Relaxed surfaces of CoZn2Mn9N12 (Fmmm)

Miller indices refer to the conventional cell with roughly a = 5.9 Å, b = 17.7 Å, c = 8.4 Å. A slab's termination, or an adsorbate's site, needn't be the most stable one. Unless it was free, the lattice is the bulk crystal's, which may come from another functional.

A (001) slab (4 Co, 36 Mn, 48 N and 8 Zn atoms, net moment 0.3 μB), relaxed in r2SCAN with the first 48 atoms held:
96
Lattice="5.9004 0 0 2.8578 8.8375 0 0 0 29.0241" pbc="T T F"
N 5.877 2.921 11.324
N 2.882 5.917 11.324
N 0 0 11.41
N 2.95 0 11.438
Mn 4.411 1.455 11.394
Mn 1.429 4.419 11.4
Mn 4.379 4.419 11.448
Mn 4.347 7.383 11.394
Mn 1.461 1.455 11.454
N 2.926 2.921 11.524
N 5.832 5.917 11.524
Mn 7.298 7.383 11.454
Mn 0 0 13.516
Co 2.95 0 13.516
N 1.531 1.41 13.516
N 4.349 1.425 13.516
Mn 2.925 2.922 13.516
Zn 5.867 2.955 13.516
N 1.429 4.419 13.516
N 4.379 4.419 13.516
Zn 2.892 5.883 13.516
Mn 5.833 5.916 13.516
N 4.409 7.413 13.516
N 7.227 7.427 13.516
N 2.926 2.921 15.508
N 5.832 5.917 15.508
N 0 0 15.622
N 2.95 0 15.594
Mn 1.461 1.455 15.578
Mn 4.411 1.455 15.638
Mn 1.429 4.419 15.632
Mn 4.379 4.419 15.584
Mn 4.347 7.383 15.638
Mn 7.298 7.383 15.578
N 5.877 2.921 15.708
N 2.882 5.917 15.708
Co 0 0 17.7
Mn 2.95 0 17.7
N 1.399 1.425 17.7
N 4.481 1.41 17.7
Mn 5.875 2.922 17.7
Zn 2.916 2.955 17.7
N 1.429 4.419 17.7
N 4.379 4.419 17.7
Mn 2.883 5.916 17.7
Zn 5.842 5.883 17.7
N 4.277 7.427 17.7
N 7.359 7.413 17.7
N 2.923 2.928 7.1
N 5.835 5.91 7.1
Mn 1.462 1.476 7.223
Mn 1.429 4.419 7.232
Mn 4.379 4.419 7.175
Mn 7.297 7.362 7.223
N 0 0 7.312
N 2.95 0 7.337
Mn 4.413 1.471 7.29
N 5.873 2.931 7.318
N 2.885 5.906 7.318
Mn 4.345 7.367 7.29
Zn 2.915 2.969 9.227
Zn 5.843 5.868 9.227
Co 0 0 9.338
Mn 2.95 0 9.347
Mn 5.872 2.935 9.344
Mn 2.886 5.903 9.344
N 1.398 1.414 9.408
N 4.484 1.401 9.38
N 1.429 4.419 9.389
N 4.379 4.419 9.421
N 4.274 7.436 9.38
N 7.36 7.424 9.408
N 0 0 19.704
N 2.95 0 19.674
N 5.882 2.924 19.686
N 2.876 5.913 19.686
Mn 1.468 1.476 19.815
Mn 4.419 1.458 19.767
N 2.922 2.92 19.825
Mn 1.429 4.419 19.797
Mn 4.379 4.419 19.836
N 5.836 5.918 19.825
Mn 4.339 7.379 19.767
Mn 7.29 7.361 19.815
N 1.503 1.409 21.828
N 4.36 1.392 21.784
N 1.429 4.419 21.812
N 4.398 7.446 21.784
N 7.256 7.428 21.828
Mn 0 0 21.874
Co 2.95 0 21.861
Mn 2.919 2.938 21.896
N 4.379 4.419 21.883
Mn 5.839 5.899 21.896
Zn 5.861 2.961 21.985
Zn 2.897 5.877 21.985
